Relaxed structures: Cr3Si on ZnSe(110)

The contact is strained to fit the semiconductor's face, in one or more orientations, and the learned potential PET-MAD chose the terminations. DFT then relaxed each cell, with the semiconductor's middle held.

A periodic cell with two interfaces (Cr72Se52Si30Zn49), relaxed in r2SCAN:
203
Lattice="8.0145 0 0 0 11.3342 0 3.7068 0.0083 39.9296" pbc="T T T"
Zn 2.004 2.834 0
Zn 6.011 2.834 0
Se 0 4.25 0
Se 4.007 4.25 0
Zn 2.004 8.501 0
Zn 6.011 8.501 0
Se 0 9.917 0
Se 4.007 9.917 0
Zn 4.007 0 2.004
Zn 8.015 0 2.004
Se 2.004 1.417 2.004
Se 6.011 1.417 2.004
Zn 4.007 5.667 2.004
Zn 8.015 5.667 2.004
Se 2.004 7.084 2.004
Se 6.011 7.084 2.004
Zn 2.004 2.834 4.007
Zn 6.011 2.834 4.007
Se 4.007 4.25 4.007
Se 8.015 4.25 4.007
Zn 2.004 8.501 4.007
Zn 6.011 8.501 4.007
Se 4.007 9.918 4.007
Se 8.015 9.918 4.007
Se 2.004 1.417 6.011
Se 6.011 1.417 6.011
Zn 4.007 5.667 6.011
Zn 8.015 5.667 6.011
Se 2.004 7.084 6.011
Se 6.011 7.084 6.011
Zn 4.007 11.334 6.011
Zn 8.015 11.334 6.011
Zn 6.001 2.861 7.993
Se 3.967 4.212 7.968
Se 8.034 4.225 7.993
Zn 1.992 8.51 8.025
Zn 6.023 8.532 7.997
Se 4.002 9.907 8.014
Se 8.011 9.939 8.046
Zn 1.983 2.735 8.079
Zn 3.911 0.111 9.902
Zn 3.969 5.679 9.891
Se 6.025 6.978 9.914
Zn 8.054 0.17 9.956
Se 5.936 1.46 9.992
Zn 8.107 5.636 9.978
Se 2.02 7.123 10.082
Se 1.975 1.52 10.161
Se 3.58 4.156 11.846
Zn 5.718 2.966 11.944
Se 7.876 4.161 11.963
Se 7.473 10.123 11.982
Zn 6.278 7.935 12.072
Se 3.527 10.127 12.053
Zn 2.331 7.858 12.486
Si 5.796 1.465 13.836
Si 1.845 1.558 13.82
Si 3.145 5.435 13.763
Si 7.123 5.445 13.762
Si 4.614 9.021 13.805
Si 8.53 9.052 13.806
Cr 3.891 2.987 14.342
Cr 3.648 0.032 14.37
Cr 8.989 3.796 14.41
Cr 6.709 10.656 14.423
Cr 9.246 6.817 14.495
Cr 6.413 7.59 14.504
Cr 7.839 1.55 15.266
Cr 6.495 3.456 15.283
Cr 5.183 5.331 15.28
Cr 3.827 7.228 15.271
Cr 2.498 9.117 15.302
Cr 9.175 10.995 15.298
Cr 2.422 4.791 15.934
Cr 5.079 1.043 15.999
Cr 2.57 2.061 16.01
Cr 7.895 5.832 16.023
Cr 7.774 8.598 16.034
Cr 5.234 9.647 15.984
Si 4.478 3.438 16.743
Si 8.526 3.433 16.779
Si 1.837 7.207 16.79
Si 5.817 7.227 16.805
Si 3.177 11.015 16.775
Si 7.147 11.007 16.799
Cr 3.836 5.793 17.547
Cr 9.156 1.073 17.554
Cr 6.5 2.038 17.55
Cr 6.488 4.841 17.551
Cr 3.818 8.644 17.556
Cr 9.193 9.589 17.555
Cr 3.83 1.559 18.333
Cr 2.501 3.454 18.333
Cr 9.168 5.327 18.324
Cr 7.837 7.215 18.328
Cr 6.499 9.109 18.333
Cr 5.158 10.988 18.34
Cr 7.842 0.142 19.111
Cr 7.825 2.963 19.107
Cr 5.171 3.916 19.097
Cr 5.152 6.736 19.099
Cr 2.498 7.692 19.102
Cr 2.479 10.517 19.104
Si 5.83 1.553 19.884
Si 9.84 1.556 19.881
Si 3.161 5.332 19.888
Si 7.167 5.334 19.886
Si 4.49 9.096 19.886
Si 8.499 9.1 19.882
Cr 3.833 0.144 20.658
Cr 3.82 2.961 20.672
Cr 9.186 3.921 20.677
Cr 9.163 6.739 20.68
Cr 6.511 7.693 20.671
Cr 6.48 10.515 20.663
Cr 7.837 1.559 21.433
Cr 6.505 3.449 21.435
Cr 3.82 7.216 21.442
Cr 2.485 9.097 21.437
Cr 9.161 10.992 21.431
Cr 5.163 5.318 21.451
Cr 5.148 1.078 22.212
Cr 2.485 2.033 22.22
Cr 2.47 4.842 22.225
Cr 7.859 5.809 22.218
Cr 7.825 8.639 22.212
Cr 5.174 9.585 22.202
Si 4.501 3.431 23.009
Si 8.488 3.44 23.023
Si 5.847 7.214 22.978
Si 9.828 7.236 23.017
Si 3.138 10.993 22.963
Si 7.18 11.018 22.984
Cr 9.083 1.043 23.775
Cr 6.58 2.059 23.775
Cr 6.443 4.787 23.77
Cr 3.911 5.865 23.751
Cr 3.746 8.588 23.75
Cr 9.229 9.65 23.813
Cr 6.509 9.108 24.439
Cr 3.798 1.537 24.482
Cr 2.486 3.435 24.493
Cr 9.212 5.342 24.528
Cr 7.835 7.199 24.534
Cr 5.157 10.983 24.455
Cr 5.109 3.9 25.319
Cr 5.219 6.745 25.26
Cr 2.635 10.584 25.317
Cr 7.651 0.029 25.386
Cr 7.93 3.015 25.419
Cr 2.451 7.686 25.403
Si 5.807 1.523 25.917
Si 4.631 9.065 25.911
Si 9.813 1.438 25.955
Si 3.177 5.4 25.997
Si 7.157 5.359 25.978
Si 8.447 9.04 25.998
Se 2.946 9.295 27.415
Se 7.354 10.163 27.684
Zn 5.679 2.862 27.923
Zn 9.66 2.873 27.868
Se 3.635 4.301 28.075
Se 7.672 4.324 28.071
Se 5.68 7.227 29.762
Se 9.684 7.183 29.836
Zn 7.837 11.216 29.841
Se 5.778 1.4 29.885
Se 9.705 1.452 29.901
Zn 3.696 5.916 30.088
Zn 7.668 5.963 30.157
Zn 3.724 0.268 30.307
Zn 5.735 8.441 31.83
Zn 5.712 2.851 31.921
Zn 9.708 2.88 31.943
Se 3.711 4.254 31.916
Se 7.7 4.258 31.92
Zn 9.676 8.45 31.859
Se 3.701 9.883 31.941
Se 7.709 9.927 31.906
Zn 3.707 0.008 33.919
Zn 7.714 0.008 33.919
Se 5.71 1.425 33.919
Se 9.718 1.425 33.919
Zn 3.707 5.675 33.919
Zn 7.714 5.675 33.919
Se 5.71 7.092 33.919
Se 9.718 7.092 33.919
Zn 5.71 2.842 35.922
Zn 9.718 2.842 35.922
Se 3.707 4.259 35.922
Se 7.714 4.259 35.922
Zn 5.71 8.509 35.922
Zn 9.718 8.509 35.922
Se 3.707 9.926 35.922
Se 7.714 9.926 35.922
Zn 3.707 0.008 37.926
Zn 7.714 0.008 37.926
Se 5.71 1.425 37.926
Se 9.718 1.425 37.926
Zn 3.707 5.675 37.926
Zn 7.714 5.675 37.926
Se 5.71 7.092 37.926
Se 9.718 7.092 37.926

A periodic cell with two interfaces (Cr122Se75Si42Zn70), relaxed in r2SCAN:
309
Lattice="-8.0145 5.6671 0 -4.0073 -11.3342 0 -2.064 -5.3245 45.6014" pbc="T T T"
Zn -6.011 -8.501 0
Se -8.014 -7.084 0
Se -4.007 -7.084 0
Zn -10.018 -2.834 0
Zn -6.011 -2.834 0
Zn -2.004 -2.834 0
Se -8.014 -1.417 0
Se -4.007 -1.417 0
Zn -6.011 2.834 0
Se -8.014 4.25 0
Se -6.011 -9.918 2.004
Zn -12.022 -5.667 2.004
Zn -8.014 -5.667 2.004
Zn -4.007 -5.667 2.004
Se -10.018 -4.25 2.004
Se -6.011 -4.25 2.004
Se -2.004 -4.25 2.004
Zn -8.014 0 2.004
Zn -4.007 0 2.004
Se -6.011 1.417 2.004
Zn -6.011 -8.501 4.007
Se -8.014 -7.084 4.007
Se -4.007 -7.084 4.007
Zn -10.018 -2.834 4.007
Zn -6.011 -2.834 4.007
Zn -2.004 -2.834 4.007
Se -8.014 -1.417 4.007
Se -4.007 -1.417 4.007
Zn -6.011 2.834 4.007
Se -8.014 4.25 4.007
Se -6.011 -9.917 6.011
Zn -12.022 -5.667 6.011
Zn -8.014 -5.667 6.011
Zn -4.007 -5.667 6.011
Se -10.018 -4.25 6.011
Se -6.011 -4.25 6.011
Se -2.004 -4.25 6.011
Zn -8.014 0 6.011
Zn -4.007 0 6.011
Se -6.011 1.417 6.011
Se -3.988 -7.109 7.95
Zn -6.027 -2.765 7.945
Zn -6.016 -8.503 8.007
Se -8.005 -7.077 8.038
Zn -9.981 -2.831 7.993
Zn -2.003 -2.814 7.999
Zn -6.016 2.844 8.003
Se -8.017 4.263 8.025
Se -8.024 -1.353 8.062
Se -4.014 -1.383 8.054
Zn -3.979 -5.592 9.851
Se -10.012 -4.314 9.944
Se -5.972 -4.229 9.898
Se -6.033 -9.974 9.973
Zn -7.967 -5.645 10.048
Zn -12.024 -5.734 10.106
Se -1.994 -4.189 10.064
Zn -7.999 0.04 10.136
Zn -4.073 0.041 10.093
Se -6.029 1.508 10.057
Se -4.06 -7.201 11.652
Zn -5.867 -2.632 11.685
Zn -1.995 -2.428 11.731
Zn -9.942 -2.722 11.76
Zn -6.131 -8.491 11.855
Zn -10.085 -8.249 11.965
Se -7.965 -6.938 12.144
Se -7.913 -1.484 12.062
Se -12.048 -6.893 12.238
Se -3.994 -1.182 12.233
Zn -4.363 -6.156 13.765
Se -10.097 -4.298 13.823
Se -5.639 -3.904 13.792
Se -6.007 1.465 13.828
Se -9.935 -0.022 13.956
Se -5.626 -9.216 14.252
Zn -7.166 -6.083 14.405
Cr -9.016 -2.15 14.759
Cr -4.893 -0.41 14.772
Si -6.947 -1.339 15.814
Si -6.978 -10.803 15.852
Si -9.056 -6.981 15.949
Cr -8.925 -4.601 15.931
Cr -6.999 -3.736 15.916
Si -10.979 -3.147 15.9
Cr -4.899 -2.709 15.931
Si -8.996 2.512 15.864
Cr -4.913 -12.121 16.023
Cr -8.919 -9.329 15.952
Cr -7.106 -8.404 16.024
Cr -4.973 -7.452 15.952
Cr -3.038 -6.487 15.984
Cr -11.038 -5.57 15.999
Cr -7.035 1.067 15.981
Si -4.959 -5.097 16.088
Cr -2.972 -1.805 16.059
Cr -8.868 0.153 16.053
Cr -4.968 -9.796 16.927
Cr -11.009 -7.925 16.947
Cr -6.994 -6.059 16.975
Cr -2.942 -4.131 16.966
Cr -8.96 -2.245 16.973
Cr -4.984 -0.381 17
Cr -6.472 -2.241 18.143
Cr -6.49 -11.696 18.183
Si -9.988 -9.799 18.176
Cr -7.496 -9.826 18.184
Cr -8.498 -7.91 18.233
Si -5.976 -7.932 18.176
Cr -3.456 -7.915 18.195
Si -11.99 -6.022 18.218
Cr -9.49 -6.025 18.199
Cr -10.461 -4.131 18.155
Si -7.972 -4.141 18.193
Cr -5.485 -4.126 18.233
Si -3.977 -2.257 18.221
Cr -1.465 -2.253 18.202
Si -9.974 -0.355 18.187
Cr -7.461 -0.374 18.195
Cr -8.473 1.544 18.22
Cr -4.467 -6.039 18.255
Cr -4.97 -9.799 19.265
Cr -10.984 -7.916 19.275
Cr -6.972 -6.035 19.277
Cr -2.969 -4.142 19.278
Cr -8.977 -2.248 19.326
Cr -4.976 -0.355 19.33
Cr -4.972 -12.152 20.473
Si -6.964 -10.745 20.453
Cr -8.98 -9.34 20.466
Cr -6.976 -8.381 20.461
Cr -4.974 -7.453 20.463
Si -8.982 -6.967 20.465
Cr -2.968 -6.492 20.463
Cr -10.981 -5.56 20.466
Si -4.975 -5.079 20.473
Cr -8.979 -4.603 20.459
Cr -6.977 -3.673 20.466
Si -10.989 -3.201 20.451
Cr -4.976 -2.714 20.474
Cr -2.967 -1.781 20.468
Si -6.973 -1.307 20.461
Cr -8.979 0.111 20.459
Cr -6.975 1.067 20.467
Si -8.982 2.483 20.462
Cr -4.972 -9.805 21.592
Cr -10.983 -7.914 21.604
Cr -6.977 -6.027 21.605
Cr -2.969 -4.134 21.606
Cr -8.984 -2.247 21.584
Cr -4.967 -0.353 21.589
Cr -5.472 -13.583 22.739
Cr -6.473 -11.685 22.742
Si -9.981 -9.805 22.736
Cr -7.477 -9.809 22.735
Cr -8.479 -7.912 22.73
Si -5.973 -7.918 22.732
Cr -3.47 -7.921 22.726
Si -11.986 -6.022 22.736
Cr -9.483 -6.028 22.734
Cr -4.471 -6.022 22.726
Cr -10.481 -4.13 22.735
Si -7.98 -4.133 22.729
Cr -5.477 -4.138 22.731
Cr -6.477 -2.242 22.739
Si -3.971 -2.241 22.734
Si -9.979 -0.358 22.727
Cr -7.476 -0.359 22.733
Cr -8.476 1.539 22.729
Cr -4.975 -9.805 23.879
Cr -10.983 -7.911 23.871
Cr -6.979 -6.024 23.865
Cr -2.967 -4.132 23.867
Cr -8.978 -2.246 23.871
Cr -4.973 -0.358 23.883
Cr -4.973 -12.159 25.01
Si -6.979 -10.742 25.016
Cr -8.98 -9.336 24.998
Cr -6.979 -8.373 25.001
Cr -4.981 -7.45 24.994
Si -8.978 -6.972 25.002
Cr -2.975 -6.487 24.982
Cr -10.984 -5.563 25.003
Si -4.971 -5.078 24.989
Cr -8.978 -4.599 25.001
Cr -6.973 -3.673 24.998
Si -10.99 -3.191 24.999
Cr -4.968 -2.709 24.999
Cr -2.969 -1.784 25.009
Si -6.977 -1.298 25.01
Cr -8.977 0.111 24.991
Cr -6.978 1.072 25.003
Si -8.976 2.475 25.014
Cr -8.977 -11.698 26.194
Cr -4.986 -9.799 26.199
Cr -10.988 -7.904 26.199
Cr -6.97 -6.026 26.193
Cr -2.965 -4.124 26.198
Cr -8.98 -2.256 26.175
Cr -3.474 -7.928 27.241
Cr -9.458 -6.03 27.236
Cr -4.47 -6.03 27.22
Cr -10.48 -4.13 27.25
Cr -5.47 -4.143 27.244
Cr -6.48 -2.234 27.245
Si -9.971 -0.365 27.214
Cr -5.471 -13.585 27.269
Cr -6.475 -11.691 27.253
Si -9.976 -9.802 27.257
Cr -7.491 -9.8 27.279
Cr -8.474 -7.909 27.27
Si -5.98 -7.924 27.288
Si -11.989 -6.002 27.293
Si -7.97 -4.128 27.282
Si -3.975 -2.249 27.311
Cr -7.478 -0.349 27.262
Cr -8.473 1.534 27.302
Cr -8.999 -11.719 28.535
Cr -10.983 -7.9 28.517
Cr -6.965 -6.032 28.509
Cr -2.918 -4.139 28.493
Cr -8.982 -2.238 28.521
Cr -5.007 -9.786 28.618
Cr -2.965 -6.505 29.345
Cr -5.096 -12.148 29.438
Cr -10.858 -5.541 29.423
Cr -9.039 -4.609 29.442
Cr -6.912 -13.154 29.516
Si -7.035 -10.776 29.519
Cr -10.96 -10.246 29.469
Cr -9.036 -9.355 29.495
Cr -4.965 -7.459 29.456
Si -8.968 -6.982 29.54
Si -4.903 -5.104 29.483
Cr -6.882 -3.661 29.476
Cr -5.072 -2.761 29.496
Si -7.032 -1.302 29.527
Cr -9.035 0.08 29.474
Si -12.943 -8.815 29.638
Cr -6.971 -8.358 29.559
Si -10.955 -3.148 29.573
Se -4.349 -10.515 31.071
Zn -9.279 -11.543 31.163
Zn -6.608 -6.22 31.185
Se -3.783 -3.163 31.546
Se -12.206 -9.965 31.578
Zn -2.621 -5.373 31.569
Se -7.953 -4.177 31.646
Se -7.794 -9.483 31.685
Se -10.086 -6.667 33.422
Zn -8.01 -2.464 33.436
Se -6.058 -0.944 33.442
Se -6.009 -12.217 33.592
Se -6.078 -6.755 33.587
Se -10.112 -1.084 33.561
Zn -8.177 -8.067 33.747
Zn -3.991 -2.205 33.794
Zn -12.081 -7.845 33.944
Zn -4.093 -7.957 34.049
Zn -10.065 -10.96 35.538
Zn -10.003 -5.395 35.473
Se -8.079 -3.843 35.512
Zn -6.067 -11.008 35.631
Se -12.09 -9.592 35.604
Se -8.065 -9.576 35.642
Zn -6.096 -5.255 35.551
Zn -2.077 -5.319 35.578
Se -4.065 -3.882 35.568
Se -4.02 -9.639 35.693
Zn -8.081 -13.824 37.593
Se -10.08 -12.398 37.553
Se -6.07 -12.424 37.628
Zn -12.067 -8.151 37.602
Zn -8.078 -8.132 37.612
Zn -4.062 -8.129 37.626
Se -10.07 -6.719 37.571
Se -6.069 -6.71 37.561
Zn -8.068 -2.495 37.57
Se -10.07 -1.062 37.588
Zn -10.078 -10.992 39.591
Zn -6.071 -10.992 39.591
Se -12.082 -9.575 39.591
Se -8.075 -9.575 39.591
Se -4.068 -9.575 39.591
Zn -10.078 -5.325 39.591
Zn -6.071 -5.325 39.591
Zn -2.064 -5.325 39.591
Se -8.075 -3.908 39.591
Se -4.068 -3.908 39.591
Zn -8.075 -13.825 41.594
Se -10.078 -12.408 41.594
Se -6.071 -12.408 41.594
Zn -12.082 -8.158 41.594
Zn -8.075 -8.158 41.594
Zn -4.068 -8.158 41.594
Se -10.078 -6.741 41.594
Se -6.071 -6.741 41.594
Zn -8.075 -2.491 41.594
Se -10.078 -1.074 41.594
Zn -10.078 -10.992 43.598
Zn -6.071 -10.992 43.598
Se -12.082 -9.575 43.598
Se -8.075 -9.575 43.598
Se -4.068 -9.575 43.598
Zn -10.078 -5.325 43.598
Zn -6.071 -5.325 43.598
Zn -2.064 -5.325 43.598
Se -8.075 -3.908 43.598
Se -4.068 -3.908 43.598
